Relaxed point defects in ZnAl2GeN4 (Pmn21)

Each is one defect in a periodic cell, named by the atoms that it adds and removes. Nearby atoms may have rearranged, and its site needn't be the most stable one. Unless it was free, the lattice is the bulk crystal's, which may come from another functional.

One N vacancy (Al32Ge16N63Zn16, net moment 1 μB), relaxed in r2SCAN:
127
Lattice="-6.3178 0 10.1942 0 0 20.3883 12.6357 10.8059 -10.1942" pbc="T T T"
N 9.48 9.949 -4.603
N 8.004 7.244 -4.44
Al 7.898 7.198 -2.553
Zn 9.477 9.904 -2.548
N 6.318 6.263 -2.058
N 7.801 8.96 -1.899
Zn 6.318 6.297 -0.001
Al 7.9 8.989 -0.007
N 3.155 4.535 0.492
N 9.474 9.938 0.491
N 6.318 9.728 0.638
N 1.658 1.829 0.702
N 4.633 7.225 0.653
N 8.003 7.225 0.653
Zn 3.176 4.519 2.545
Al 4.747 7.193 2.541
Al 7.889 7.193 2.541
Ge 6.318 9.926 2.545
Zn 9.455 9.894 2.55
Al 1.557 1.854 2.593
N 6.318 6.246 3.039
N 1.493 3.621 3.22
N 3.16 6.439 3.224
N 4.834 8.934 3.204
N 7.802 8.934 3.204
Zn 0 0.964 5.022
Al 1.586 3.624 5.108
Ge 3.166 6.342 5.089
Zn 6.318 6.305 5.094
Al 4.739 9.009 5.078
Al 7.897 9.009 5.078
N 3.167 4.55 5.599
N 9.473 9.949 5.591
N 6.318 9.814 5.736
N -1.683 1.849 5.756
N 1.683 1.849 5.756
N 0 4.376 5.779
N 4.642 7.249 5.758
N 7.994 7.249 5.758
Ge 0 4.471 7.644
Al 4.744 7.204 7.644
Al 7.892 7.204 7.644
Ge 6.318 9.887 7.616
Zn 9.476 9.904 7.646
Al -1.578 1.8 7.653
Al 1.578 1.8 7.653
Zn 3.166 4.499 7.653
N 0 0.866 8.138
N 6.318 6.261 8.142
N -3.164 1.038 8.336
N -1.478 3.563 8.308
N 1.478 3.563 8.308
N 3.164 6.435 8.32
N 4.848 8.973 8.295
N 7.788 8.973 8.295
Ge -3.172 0.925 10.205
Zn 0 0.902 10.197
Al -1.585 3.599 10.196
Al 1.585 3.599 10.196
Ge 3.164 6.329 10.184
Zn 6.318 6.31 10.196
Al 4.738 9.01 10.188
Al 7.898 9.01 10.188
N 3.163 4.535 10.686
N 9.479 9.938 10.685
N -1.692 1.835 10.86
N 1.692 1.835 10.86
N 0 4.355 10.871
N 4.635 7.245 10.851
N 8 7.245 10.851
N 6.318 9.774 10.869
Al -1.587 1.795 12.748
Al 1.587 1.795 12.748
Ge 0 4.458 12.737
Zn 3.142 4.519 12.739
Al 4.735 7.213 12.743
Al 7.901 7.213 12.743
Ge 6.318 9.874 12.736
Zn 9.499 9.894 12.744
N 0 0.863 13.237
N 6.318 6.287 13.236
N -3.188 1.04 13.426
N -1.479 3.557 13.408
N 1.479 3.557 13.408
N 3.157 6.439 13.418
N 4.838 8.977 13.403
N 7.798 8.977 13.403
Ge -3.16 0.932 15.292
Zn 0 0.9 15.296
Al -1.581 3.605 15.297
Al 1.581 3.605 15.297
Ge 3.152 6.342 15.283
Zn 6.318 6.315 15.292
Al 4.734 9.011 15.292
Al 7.902 9.011 15.292
N 3.151 4.55 15.793
N 4.631 7.244 15.948
N -1.683 1.84 15.956
N 1.683 1.84 15.956
N 0 4.366 15.975
N 6.318 9.772 15.969
Al -1.573 1.795 17.846
Al 1.573 1.795 17.846
Ge 0 4.468 17.841
Zn 3.152 4.499 17.848
Al 4.737 7.198 17.836
Ge 6.318 9.865 17.837
N 0 0.854 18.339
N -3.154 1.038 18.53
N -1.473 3.556 18.513
N 1.473 3.556 18.513
N 3.154 6.435 18.514
N 4.834 8.96 18.49
Ge -3.146 0.925 20.399
Zn 0 0.86 20.4
Al -1.573 3.598 20.403
Al 1.573 3.598 20.403
Ge 3.154 6.329 20.378
Al 4.736 8.989 20.381
N -1.658 1.829 21.091
N 0 4.375 21.076
Ge 0 4.499 22.938
Al -1.557 1.854 22.981
N -3.129 1.04 23.621
N -1.493 3.621 23.608
Ge -3.158 0.932 25.486
Al -1.586 3.624 25.497
